Relaxed structures from a DFT study of an N vacancy near the interface of Si3N4 on the polar faces of Al0.25Ga0.75N

They can include metastable forms and reference structures, such as a clean host or a free molecule. Learned potentials proposed many of the starting structures, and made any amorphous part.

A periodic cell (Al20Ga55H21N145Si50, charge +1), relaxed in HSE06:
291
Lattice="11.4786 0 0 -0.4415 11.4701 0 -0.3003 -0.2072 23.7841" pbc="T T T"
H 7.297 10.329 0.019
N 10.194 1.204 0.475
N 0.024 6.634 0.515
N 9.176 4.408 0.671
N 6.1 5.025 0.735
N 6.992 1.984 0.796
N 3.838 2.712 0.808
N 0.737 3.519 0.82
N 2.127 8.928 0.816
N 10.562 9.687 0.829
N 4.307 11.082 0.765
N 8.298 7.376 0.917
N 5.25 8.067 0.87
N 1.636 0.429 0.961
N 7.471 10.428 1.007
Ga 8.744 2.496 1.242
N 3.085 5.814 1.284
Ga 1.714 7.122 1.324
Ga 10.124 7.869 1.333
Al 9.249 10.977 1.321
Ga 6.538 0.28 1.422
Ga 3.368 0.889 1.432
Al 0.391 1.676 1.359
Ga 5.692 3.194 1.39
Ga 2.541 3.994 1.424
Ga 10.943 4.873 1.39
Ga 7.844 5.573 1.438
Al 4.851 6.299 1.394
Al 0.832 10.207 1.425
Ga 6.992 8.645 1.547
Ga 3.906 9.344 1.492
N 9.228 10.942 3.239
N 0.359 1.769 3.277
N 8.793 2.519 3.251
N 5.66 3.329 3.347
N 10.97 4.852 3.304
Al 3.058 5.838 3.272
N 4.877 6.349 3.328
N 10.101 7.844 3.294
N 0.863 10.082 3.331
N 6.526 0.209 3.369
N 3.497 0.962 3.38
N 2.572 4.03 3.389
N 7.828 5.547 3.362
N 1.71 7.143 3.354
N 3.896 9.32 3.414
N 6.943 8.618 3.454
Ga 1.689 0.457 3.916
Ga 10.099 1.248 3.946
Ga 6.999 2.017 3.926
Ga 10.546 9.653 3.933
Ga 3.912 2.759 3.997
Ga 0.804 3.531 3.978
Ga 9.204 4.288 3.952
Al 6.091 5.057 3.975
Ga -0.037 6.609 3.992
Ga 8.326 7.343 3.977
Al 5.213 8.08 4.021
Al 2.141 8.863 4
Ga 7.452 10.44 3.974
Ga 4.346 11.149 4.036
N 1.698 0.466 5.889
N 10.107 1.237 5.897
N 6.989 1.959 5.897
N 3.893 2.772 5.932
N 0.81 3.58 5.927
N 9.253 4.308 5.901
N 6.081 5.047 5.857
N -0.014 6.561 5.942
N 8.332 7.358 5.911
N 5.157 8.091 5.897
N 2.164 8.84 5.901
N 10.535 9.653 5.883
N 7.415 10.446 5.923
N 4.364 11.128 5.984
Al 6.546 0.212 6.535
Ga 8.763 2.501 6.517
Ga 5.673 3.257 6.54
Ga 2.613 4.118 6.547
Al 10.986 4.804 6.535
Ga 7.86 5.561 6.503
Ga 4.686 6.27 6.53
Ga 10.1 7.883 6.542
Ga 6.96 8.629 6.511
Al 3.895 9.361 6.535
Ga 9.207 10.921 6.548
Ga 3.452 0.974 6.572
Ga 0.398 1.753 6.565
Al 1.672 7.147 6.554
Ga 0.822 10.162 6.558
N 6.535 0.216 8.436
N 10.989 4.792 8.424
N 7.821 5.552 8.433
N 1.721 7.098 8.407
N 6.939 8.623 8.448
N 3.918 9.329 8.418
N 3.423 1.003 8.527
N 0.417 1.705 8.527
N 8.756 2.502 8.454
N 5.631 3.282 8.492
N 2.611 4.012 8.501
N 4.816 6.311 8.487
N 10.102 7.909 8.476
N 0.844 10.192 8.522
N 9.21 10.914 8.495
Ga 9.193 4.309 9.036
Ga -0.054 6.599 9.048
Ga 8.306 7.357 9.024
Al 5.218 8.088 9.037
Ga 10.086 1.235 9.113
Ga 6.981 1.997 9.098
Al 3.901 2.756 9.115
Ga 0.839 3.516 9.143
Al 6.103 5.029 9.061
Ga 3.021 5.812 9.121
Ga 2.155 8.87 9.133
Ga 7.424 10.407 9.089
Ga 4.311 11.135 9.072
Al 1.716 0.457 9.175
Ga 10.555 9.695 9.201
N 8.34 7.378 10.928
N 5.208 8.082 10.922
N 3.902 2.763 11.009
N 9.193 4.311 10.955
N 6.125 4.997 10.95
N -0.022 6.639 10.96
N 7.428 10.408 11.049
N 4.263 11.045 11.008
N 1.684 0.45 11.092
N 10.067 1.293 11.053
N 7.037 1.978 11.064
N 0.817 3.495 11.133
N 2.961 5.841 11.055
N 2.176 8.806 11.087
N 10.555 9.753 11.213
Ga 10.964 4.861 11.538
Ga 6.464 0.165 11.598
Al 8.785 2.576 11.583
Ga 5.669 3.225 11.64
Ga 7.858 5.617 11.59
Ga 4.782 6.269 11.569
Ga 10.093 7.899 11.613
Ga 6.98 8.593 11.572
Al 3.927 9.264 11.614
Ga 3.473 0.964 11.713
Al 0.35 1.705 11.654
Al 1.665 7.071 11.689
Ga 2.602 4.053 11.794
Ga 9.127 11.027 11.762
Ga 0.939 10.117 11.878
H 0.232 1.499 13.231
H 3.701 1.115 13.293
N 6.096 0.02 13.428
N 8.942 2.942 13.387
N 10.794 5.194 13.461
N 8.075 5.762 13.501
N 5.009 6.097 13.462
N 9.985 7.808 13.502
N 6.974 8.271 13.456
N 1.385 7.154 13.556
N 4.053 8.683 13.56
N 5.572 3.133 13.738
N 2.949 4.274 13.665
N 9.021 0 13.808
N 1.571 9.829 13.817
H -0.02 4.53 13.885
Si 9.15 4.561 13.936
H 6.541 3.388 13.953
Si 8.39 7.404 14.012
Si 5.484 7.607 14.047
H 4.26 9.614 13.954
Si -0.221 6.836 14.12
Si 4.549 4.646 14.222
H 0.45 2.645 14.312
Si 2.378 8.343 14.32
H 9.318 10.978 14.361
Si 5.613 1.349 14.461
Si 6.956 11.189 14.491
Si 8.842 1.723 14.572
N 0.554 3.386 15.014
Si 2.173 3.901 15.13
Si 0.897 10.603 15.113
N 7.264 1.384 15.156
N 1.527 0.804 15.382
N 10.673 10.65 15.533
N 9.204 4.313 15.603
N 3.37 2.741 15.713
N 8.459 7.849 15.718
N 4.661 0.472 15.772
N 10.1 1.836 15.772
N 5.684 7.65 15.758
N 6.585 10.175 15.789
N -0.39 6.785 15.871
Si 10.617 3.456 16.03
N 4.7 4.833 15.953
N 2.804 8.046 16.01
Si -0.096 0.807 16.137
Si 3.025 1.179 16.145
H 9.041 5.103 16.21
N 1.943 5.25 16.258
Si 7.031 8.586 16.291
Si 9.802 7.58 16.75
Si 4.369 7.93 16.748
Si 4.533 3.343 16.846
N 1.282 10.022 16.75
Si 5.268 10.864 16.775
H 6.412 2.054 16.925
Si 0.488 5.748 17.007
Si 3.437 5.393 17.057
Si -0.369 10.196 17.151
Si 2.507 9.163 17.445
N 4.24 9.576 17.38
N 11.067 4.213 17.473
N 5.688 2.357 17.582
H 6.808 6.047 17.695
N 2.59 1.354 17.79
N 10.299 8.911 17.792
N -0.146 0.311 17.862
N 9.401 6.429 17.945
N 6.846 0.117 18.031
N 4.048 6.703 17.953
N 7.079 8.766 18.007
N 3.496 4.007 18.067
H 2.019 0.623 18.185
N 0.602 6.742 18.443
H 8.759 2.141 18.498
Si 7.929 5.992 18.647
Si 7.368 10.357 18.73
Si 2.668 2.731 18.793
Si 10.065 3.888 18.908
Si 5.91 1.274 19.003
N 9.649 2.207 18.984
N 8.357 4.428 19.196
Si 10.566 6.513 19.227
N 2.109 8.844 19.184
Si 10.361 0.681 19.273
N 8.975 10.669 19.358
Si 10.107 9.295 19.488
Si 6.498 8.123 19.564
Si 4.272 6.28 19.667
N 4.98 -0.067 19.808
N 1.294 3.03 19.823
Si 1.603 7.265 19.781
N 10.932 4.979 19.941
N 3.798 2.298 19.989
N 5.425 4.907 20.03
N 2.563 5.861 20.132
N 7.493 6.858 20.099
N 4.892 7.924 20.122
N 6.389 2.481 20.221
N 9.895 7.773 20.174
N 6.638 9.751 20.17
Si 7.104 4.047 20.28
N 2.137 0.315 20.358
N -0.027 9.884 20.444
Si 1.716 10.059 20.421
Si 1.13 4.66 20.461
Si 3.77 0.73 20.643
Si 4.889 3.368 20.599
Si 4.783 9.737 20.647
Si 1.127 1.595 20.897
N 10.988 0.932 20.999
H -0.384 10.697 20.959
Si 8.684 7.372 21.313
H 0.153 8.225 21.349
N 0.695 7.362 21.401
N 3.139 9.883 21.52
Si 7.261 10.083 21.765
N 8.374 0.268 22.023
N 7.35 4.312 22.022
N 0.783 4.831 22.189
N 9.536 6.022 22.207
N 8.193 8.732 22.184
H 7.567 0.818 22.334
N 4.072 0.935 22.322
N 4.501 3.649 22.26
N 5.531 10.14 22.256
Si 9.81 1.247 22.367
N 1.664 2.294 22.389
N 10.106 3.03 22.377
H 5.46 6.136 22.386
Si -0.183 6.235 22.465
Si 8.956 4.4 22.678
Si 5.775 4.741 22.76
Si 4.053 10.825 22.795
Si 3.423 2.404 22.867
Si 0.357 3.342 22.874
H 5.003 7.967 23.64
H 1.897 8.742 23.579
H 10.213 9.464 23.59
H 7.945 7.343 23.691

A periodic cell (Al20Ga55H21N145Si50, net moment 1 μB), relaxed in HSE06:
291
Lattice="11.4786 0 0 -0.4415 11.4701 0 -0.3003 -0.2072 23.7841" pbc="T T T"
H 7.283 10.36 0.013
N 10.192 1.205 0.469
N 0.027 6.636 0.512
N 9.172 4.412 0.67
N 6.098 5.03 0.737
N 6.984 1.993 0.795
N 3.835 2.716 0.81
N 0.736 3.52 0.818
N 2.128 8.928 0.814
N 10.563 9.689 0.826
N 4.306 11.088 0.765
N 1.637 0.428 0.943
N 8.301 7.379 0.911
N 5.25 8.074 0.864
N 7.469 10.44 1
Ga 8.736 2.502 1.252
N 3.088 5.816 1.29
Ga 1.717 7.123 1.338
Ga 10.127 7.872 1.34
Al 9.249 10.978 1.323
Ga 6.536 0.29 1.435
Ga 3.362 0.894 1.443
Al 0.392 1.671 1.358
Ga 5.686 3.201 1.407
Ga 2.539 4 1.438
Ga 10.941 4.873 1.396
Ga 7.842 5.579 1.447
Al 4.849 6.308 1.404
Al 0.835 10.209 1.428
Ga 6.996 8.652 1.538
Ga 3.906 9.348 1.496
N 9.229 10.943 3.234
N 0.351 1.757 3.265
N 8.785 2.525 3.254
N 10.962 4.852 3.301
Al 3.062 5.846 3.305
N 4.884 6.37 3.324
N 1.707 7.148 3.349
N 10.106 7.845 3.293
N 0.866 10.083 3.329
N 6.522 0.22 3.375
N 3.49 0.972 3.385
N 5.647 3.343 3.357
N 2.556 4.035 3.391
N 7.824 5.555 3.365
N 6.958 8.631 3.438
N 3.897 9.331 3.411
Ga 1.683 0.455 3.931
Ga 6.987 2.031 3.943
Ga 10.549 9.653 3.938
Ga 10.092 1.248 3.95
Ga 3.893 2.773 4.023
Ga 0.786 3.518 3.988
Ga 9.198 4.295 3.964
Al 6.082 5.076 3.993
Ga -0.034 6.606 4.007
Ga 8.331 7.353 3.984
Al 5.229 8.106 4.027
Al 2.144 8.862 4.015
Ga 7.454 10.449 3.98
Ga 4.339 11.158 4.048
N 1.689 0.45 5.897
N 10.077 1.223 5.896
N 6.964 1.984 5.907
N 3.85 2.802 5.95
N 0.713 3.497 5.915
N 9.232 4.318 5.907
N 6.054 5.086 5.868
N 0.003 6.552 5.942
N 8.348 7.369 5.915
N 5.237 8.194 5.885
N 2.173 8.824 5.904
N 10.539 9.651 5.885
N 7.426 10.477 5.924
N 4.353 11.152 5.991
Al 6.539 0.228 6.536
Ga 8.75 2.509 6.516
Ga 5.632 3.296 6.543
Ga 2.496 4.173 6.538
Al 10.984 4.796 6.53
Ga 7.838 5.576 6.503
Ga 4.629 6.383 6.496
Al 1.811 7.011 6.514
Ga 10.135 7.867 6.536
Ga 6.994 8.662 6.514
Al 3.903 9.366 6.528
Ga 9.21 10.918 6.549
Ga 3.437 0.997 6.575
Ga 0.369 1.718 6.567
Ga 0.841 10.128 6.554
N 6.537 0.218 8.44
N 10.99 4.784 8.426
N 7.825 5.555 8.437
N 1.738 7.083 8.401
N 3.928 9.329 8.418
N 3.422 0.998 8.534
N 0.412 1.689 8.537
N 8.755 2.501 8.458
N 5.626 3.287 8.5
N 2.603 3.989 8.527
N 4.829 6.319 8.496
N 10.114 7.903 8.477
N 6.954 8.628 8.457
N 0.852 10.183 8.526
N 9.214 10.909 8.5
Ga 9.196 4.311 9.029
Ga -0.03 6.593 9.028
Ga 8.318 7.358 9.019
Al 5.228 8.085 9.032
Ga 10.084 1.232 9.113
Ga 6.977 2.003 9.092
Al 3.893 2.755 9.114
Ga 0.841 3.505 9.143
Al 6.101 5.039 9.051
Ga 3.032 5.799 9.106
Ga 2.163 8.849 9.111
Ga 7.428 10.409 9.089
Ga 4.31 11.133 9.066
Al 1.718 0.449 9.174
Ga 10.564 9.687 9.191
N 8.346 7.378 10.929
N 5.216 8.085 10.925
N 3.907 2.757 11.017
N 9.195 4.31 10.956
N 6.131 4.997 10.95
N -0.016 6.636 10.954
N 4.266 11.044 11.009
N 1.69 0.448 11.101
N 10.067 1.291 11.057
N 7.039 1.977 11.065
N 0.815 3.489 11.144
N 2.967 5.837 11.056
N 2.181 8.802 11.083
N 7.433 10.409 11.053
N 10.56 9.75 11.212
Ga 10.967 4.861 11.528
Ga 6.467 0.165 11.592
Al 8.786 2.576 11.579
Ga 5.673 3.227 11.63
Ga 7.861 5.616 11.582
Ga 4.786 6.269 11.557
Ga 10.101 7.895 11.604
Ga 6.986 8.593 11.567
Al 3.929 9.261 11.603
Ga 3.481 0.962 11.711
Al 0.351 1.702 11.656
Al 1.672 7.066 11.679
Ga 2.604 4.052 11.783
Ga 9.133 11.023 11.753
Ga 0.945 10.112 11.864
H 0.227 1.494 13.235
H 3.737 1.119 13.3
N 6.097 0.014 13.426
N 8.942 2.941 13.388
N 10.796 5.195 13.458
N 8.078 5.764 13.5
N 5.012 6.097 13.459
N 9.989 7.809 13.499
N 6.978 8.272 13.457
N 1.389 7.152 13.553
N 4.055 8.681 13.56
N 5.572 3.134 13.738
N 2.95 4.273 13.664
N 9.019 0.002 13.813
N 1.574 9.828 13.819
H -0.018 4.53 13.876
Si 9.152 4.561 13.931
H 4.262 9.614 13.949
H 6.542 3.386 13.953
Si 8.393 7.404 14.007
Si 5.487 7.607 14.042
Si -0.218 6.835 14.114
Si 4.551 4.647 14.215
H 0.45 2.645 14.307
Si 2.381 8.342 14.314
Si 5.602 1.346 14.446
H 9.317 10.979 14.361
Si 6.955 11.191 14.489
Si 8.839 1.722 14.569
N 0.556 3.382 15.013
Si 2.175 3.9 15.125
Si 0.899 10.601 15.111
N 7.258 1.385 15.151
N 1.528 0.802 15.382
N 10.675 10.65 15.534
N 9.206 4.314 15.6
N 3.368 2.74 15.713
N 8.462 7.851 15.716
N 4.658 0.469 15.772
N 10.098 1.836 15.772
N 5.686 7.651 15.755
N 6.586 10.177 15.789
N -0.388 6.786 15.869
Si 10.617 3.456 16.025
N 4.7 4.833 15.95
N 2.805 8.045 16.01
Si -0.096 0.808 16.134
Si 3.026 1.178 16.144
H 9.047 5.108 16.204
N 1.944 5.249 16.256
Si 7.032 8.587 16.287
Si 9.805 7.581 16.747
Si 4.371 7.93 16.745
Si 4.532 3.343 16.841
N 1.284 10.023 16.753
Si 5.267 10.865 16.772
H 6.406 2.049 16.917
Si 0.489 5.749 17.004
Si 3.438 5.394 17.053
Si -0.366 10.199 17.151
Si 2.509 9.161 17.443
N 4.242 9.575 17.38
N 11.067 4.213 17.469
N 5.687 2.357 17.578
H 6.81 6.05 17.692
N 2.589 1.355 17.79
N 10.301 8.913 17.79
N -0.146 0.313 17.862
N 9.402 6.432 17.944
N 6.846 0.12 18.03
N 4.05 6.703 17.951
N 7.08 8.768 18.004
N 3.497 4.008 18.064
H 2.019 0.625 18.186
N 0.604 6.743 18.441
H 8.762 2.142 18.49
Si 7.931 5.994 18.645
Si 7.367 10.359 18.727
Si 2.669 2.732 18.791
Si 10.065 3.89 18.905
Si 5.909 1.277 19.001
N 9.649 2.209 18.981
N 8.357 4.43 19.194
Si 10.568 6.514 19.226
N 2.11 8.845 19.184
Si 10.362 0.683 19.273
N 8.975 10.671 19.355
Si 10.108 9.297 19.487
Si 6.499 8.125 19.563
Si 4.273 6.281 19.665
N 4.979 -0.064 19.805
N 1.295 3.032 19.82
Si 1.604 7.266 19.781
N 10.932 4.98 19.937
N 3.802 2.3 19.985
N 5.425 4.908 20.024
N 2.564 5.863 20.13
N 7.495 6.861 20.096
N 4.893 7.926 20.12
N 6.39 2.484 20.219
N 9.897 7.774 20.171
N 6.637 9.753 20.167
Si 7.105 4.05 20.281
N 2.137 0.318 20.356
N -0.026 9.887 20.441
Si 1.717 10.062 20.42
Si 1.129 4.66 20.462
Si 3.77 0.733 20.644
Si 4.89 3.37 20.6
Si 4.783 9.741 20.646
Si 1.127 1.598 20.898
N 10.988 0.934 20.997
H -0.384 10.7 20.956
Si 8.686 7.374 21.312
H 0.154 8.225 21.348
N 0.696 7.363 21.398
N 3.14 9.888 21.517
Si 7.261 10.087 21.764
N 8.372 0.272 22.016
N 7.35 4.315 22.02
N 0.783 4.832 22.186
N 9.537 6.024 22.203
N 8.195 8.737 22.174
H 7.567 0.82 22.335
N 4.073 0.94 22.32
N 4.501 3.651 22.258
N 5.53 10.146 22.252
Si 9.808 1.25 22.373
N 1.666 2.299 22.386
N 10.106 3.034 22.373
H 5.466 6.135 22.381
Si -0.181 6.237 22.471
Si 8.955 4.402 22.681
Si 5.776 4.742 22.767
Si 4.053 10.831 22.8
Si 3.423 2.407 22.873
Si 0.358 3.345 22.877
H 4.998 7.97 23.633
H 1.897 8.738 23.579
H 10.215 9.464 23.588
H 7.952 7.335 23.685

A periodic cell (Al20Ga55H21N145Si50, charge -1), relaxed in HSE06:
291
Lattice="11.4786 0 0 -0.4415 11.4701 0 -0.3003 -0.2072 23.7841" pbc="T T T"
H 7.279 10.38 0.009
N 10.194 1.206 0.464
N 0.032 6.638 0.509
N 9.172 4.414 0.667
N 6.102 5.03 0.735
N 6.982 1.997 0.793
N 3.834 2.72 0.812
N 0.739 3.521 0.817
N 2.128 8.928 0.816
N 10.565 9.692 0.824
N 4.306 11.092 0.766
N 1.641 0.427 0.93
N 8.305 7.38 0.905
N 5.253 8.08 0.856
N 7.47 10.448 0.996
Ga 8.731 2.507 1.264
N 3.094 5.821 1.293
Ga 10.129 7.875 1.345
Al 9.251 10.979 1.328
Ga 6.536 0.296 1.446
Al 0.396 1.669 1.359
Ga 5.684 3.205 1.419
Ga 10.942 4.873 1.401
Al 4.853 6.314 1.408
Ga 1.722 7.122 1.353
Al 0.838 10.211 1.433
Ga 3.36 0.899 1.454
Ga 2.542 4.011 1.455
Ga 7.844 5.584 1.453
Ga 7 8.657 1.534
Ga 3.906 9.349 1.5
N 9.23 10.945 3.232
N 0.35 1.749 3.256
N 8.782 2.528 3.258
N 10.961 4.853 3.298
Al 3.077 5.862 3.348
N 4.905 6.384 3.312
N 1.705 7.151 3.349
N 10.107 7.848 3.289
N 0.869 10.084 3.329
N 6.519 0.227 3.381
N 3.486 0.98 3.39
N 5.642 3.35 3.362
N 2.551 4.045 3.398
N 7.829 5.559 3.366
N 6.968 8.64 3.427
N 3.897 9.337 3.41
Ga 1.681 0.454 3.945
Ga 10.552 9.655 3.944
Ga 10.091 1.25 3.957
Ga 6.98 2.039 3.959
Ga 3.883 2.786 4.048
Ga 0.78 3.511 3.999
Ga 9.201 4.3 3.976
Al 6.086 5.085 4.002
Ga -0.034 6.606 4.017
Ga 8.333 7.359 3.99
Al 5.239 8.122 4.034
Al 2.146 8.859 4.032
Ga 7.455 10.455 3.987
Ga 4.334 11.162 4.061
N 1.684 0.442 5.905
N 10.055 1.212 5.897
N 6.95 1.997 5.918
N 0.639 3.435 5.902
N 9.224 4.324 5.915
N 6.056 5.1 5.869
N -0.014 6.556 5.937
N 8.35 7.378 5.917
N 5.287 8.268 5.875
N 2.17 8.818 5.909
N 10.537 9.654 5.888
N 7.432 10.499 5.927
N 3.82 2.827 5.967
N 4.343 11.166 6
Ga 4.581 6.451 6.436
Al 6.532 0.236 6.538
Ga 8.744 2.515 6.516
Ga 5.605 3.322 6.545
Ga 2.393 4.245 6.543
Al 10.996 4.795 6.526
Ga 7.829 5.584 6.502
Al 1.884 6.894 6.492
Ga 10.145 7.863 6.531
Ga 7.014 8.682 6.518
Al 3.901 9.361 6.523
Ga 3.427 1.018 6.578
Ga 0.349 1.691 6.571
Ga 0.852 10.109 6.553
Ga 9.209 10.916 6.552
N 6.538 0.217 8.445
N 10.992 4.777 8.43
N 7.828 5.555 8.441
N 1.751 7.073 8.4
N 3.934 9.328 8.42
N 3.422 0.992 8.544
N 0.408 1.676 8.549
N 8.755 2.498 8.462
N 5.624 3.286 8.508
N 4.835 6.319 8.499
N 10.12 7.899 8.479
N 6.963 8.629 8.465
N 0.856 10.178 8.532
N 9.216 10.905 8.507
N 2.6 3.965 8.569
Ga 9.198 4.311 9.024
Al 6.097 5.045 9.042
Ga -0.014 6.587 9.012
Ga 8.325 7.356 9.016
Al 5.231 8.076 9.022
Ga 10.083 1.229 9.114
Ga 6.974 2.006 9.087
Al 3.891 2.749 9.119
Ga 0.842 3.495 9.147
Ga 3.04 5.783 9.092
Ga 2.168 8.833 9.094
Ga 7.429 10.408 9.088
Ga 4.309 11.128 9.059
Al 1.72 0.443 9.177
Ga 10.569 9.681 9.184
N 8.35 7.376 10.932
N 5.221 8.085 10.925
N 3.915 2.749 11.031
N 9.196 4.307 10.957
N 6.135 4.994 10.951
N -0.013 6.634 10.951
N 4.269 11.041 11.011
N 1.698 0.448 11.116
N 10.069 1.288 11.063
N 7.043 1.973 11.068
N 2.971 5.833 11.059
N 2.183 8.799 11.081
N 7.436 10.406 11.055
N 0.811 3.483 11.159
N 10.564 9.747 11.214
Ga 10.969 4.86 11.521
Ga 4.788 6.266 11.546
Ga 6.471 0.16 11.586
Al 8.788 2.573 11.576
Ga 5.68 3.228 11.627
Ga 7.864 5.613 11.576
Ga 10.106 7.891 11.597
Ga 6.988 8.59 11.562
Al 3.931 9.257 11.593
Ga 3.493 0.959 11.709
Al 0.351 1.7 11.661
Al 1.676 7.062 11.67
Ga 9.137 11.018 11.745
Ga 2.605 4.05 11.773
Ga 0.949 10.107 11.855
H 0.219 1.487 13.241
H 3.802 1.129 13.315
N 6.095 -0.003 13.422
N 8.942 2.94 13.389
N 10.795 5.196 13.458
N 8.079 5.763 13.499
N 5.013 6.094 13.457
N 9.99 7.809 13.498
N 6.979 8.271 13.457
N 1.39 7.15 13.552
N 4.056 8.677 13.56
N 5.571 3.135 13.738
N 2.949 4.269 13.664
N 9.015 0.002 13.817
N 1.578 9.827 13.822
H -0.016 4.531 13.87
Si 9.153 4.56 13.927
H 4.265 9.612 13.941
H 6.54 3.381 13.962
Si 8.394 7.403 14.001
Si 5.487 7.604 14.036
Si -0.217 6.835 14.109
Si 4.55 4.644 14.209
H 0.445 2.644 14.302
Si 2.382 8.34 14.31
Si 5.577 1.335 14.423
H 9.313 10.978 14.362
Si 6.95 11.191 14.488
Si 8.829 1.719 14.567
N 0.554 3.376 15.014
N 7.244 1.384 15.142
Si 2.174 3.896 15.122
Si 0.899 10.598 15.111
N 1.525 0.8 15.383
N 10.675 10.647 15.535
N 9.204 4.314 15.598
N 3.365 2.736 15.714
N 8.463 7.851 15.714
N 4.652 0.461 15.771
N 10.091 1.833 15.773
N 5.686 7.648 15.754
N 6.585 10.176 15.79
N 4.698 4.831 15.947
N -0.387 6.786 15.868
Si 10.614 3.454 16.021
N 2.804 8.043 16.01
Si -0.1 0.807 16.13
Si 3.023 1.174 16.145
H 9.05 5.11 16.199
N 1.942 5.245 16.256
Si 7.031 8.586 16.283
Si 9.805 7.581 16.743
Si 4.371 7.927 16.742
Si 4.531 3.341 16.836
N 1.285 10.023 16.755
Si 5.265 10.862 16.769
H 6.397 2.039 16.904
Si 0.488 5.747 17
Si 3.438 5.391 17.05
Si -0.365 10.199 17.152
Si 2.51 9.158 17.442
N 4.243 9.571 17.381
N 11.064 4.212 17.466
N 5.686 2.353 17.571
H 6.812 6.051 17.689
N 2.587 1.353 17.791
N 10.301 8.913 17.789
N -0.148 0.313 17.861
N 9.403 6.432 17.942
N 4.05 6.7 17.949
N 6.845 0.119 18.029
N 7.08 8.766 18.003
N 3.497 4.005 18.061
H 2.019 0.622 18.189
N 0.605 6.741 18.439
H 8.76 2.14 18.49
Si 7.931 5.995 18.643
Si 7.366 10.358 18.725
Si 2.67 2.731 18.79
Si 10.063 3.89 18.901
Si 5.907 1.278 18.997
N 9.647 2.208 18.98
N 8.356 4.43 19.19
Si 10.569 6.513 19.224
N 2.109 8.843 19.184
Si 10.362 0.684 19.275
N 8.974 10.67 19.353
Si 10.107 9.297 19.485
Si 6.499 8.125 19.563
Si 4.273 6.279 19.663
N 4.978 -0.063 19.802
N 1.295 3.031 19.818
Si 1.603 7.264 19.781
N 10.932 4.978 19.932
N 3.804 2.298 19.98
N 5.425 4.907 20.018
N 2.564 5.861 20.127
N 7.496 6.86 20.094
N 4.893 7.925 20.118
N 6.39 2.485 20.213
N 9.897 7.774 20.168
N 6.636 9.754 20.166
Si 7.105 4.05 20.279
N 2.137 0.317 20.356
N -0.026 9.888 20.438
Si 1.719 10.062 20.42
Si 1.127 4.659 20.462
Si 3.771 0.734 20.645
Si 4.89 3.37 20.599
Si 4.782 9.744 20.647
Si 1.127 1.599 20.899
N 10.988 0.934 20.996
H -0.384 10.701 20.953
Si 8.688 7.372 21.311
H 0.154 8.223 21.344
N 0.696 7.361 21.394
N 3.141 9.89 21.516
Si 7.261 10.089 21.763
N 8.372 0.274 22.014
N 7.352 4.314 22.016
N 0.782 4.832 22.183
N 9.54 6.024 22.199
N 8.197 8.739 22.165
N 5.529 10.149 22.248
H 7.569 0.818 22.347
N 4.073 0.942 22.319
N 4.502 3.651 22.256
Si 9.809 1.251 22.381
N 1.668 2.301 22.382
N 10.108 3.035 22.37
H 5.467 6.128 22.374
Si -0.179 6.238 22.478
Si 8.956 4.401 22.683
Si 5.777 4.739 22.772
Si 4.054 10.834 22.805
Si 3.424 2.408 22.88
Si 0.361 3.346 22.881
H 4.997 7.978 23.626
H 1.897 8.735 23.581
H 10.222 9.469 23.587
H 7.956 7.33 23.679
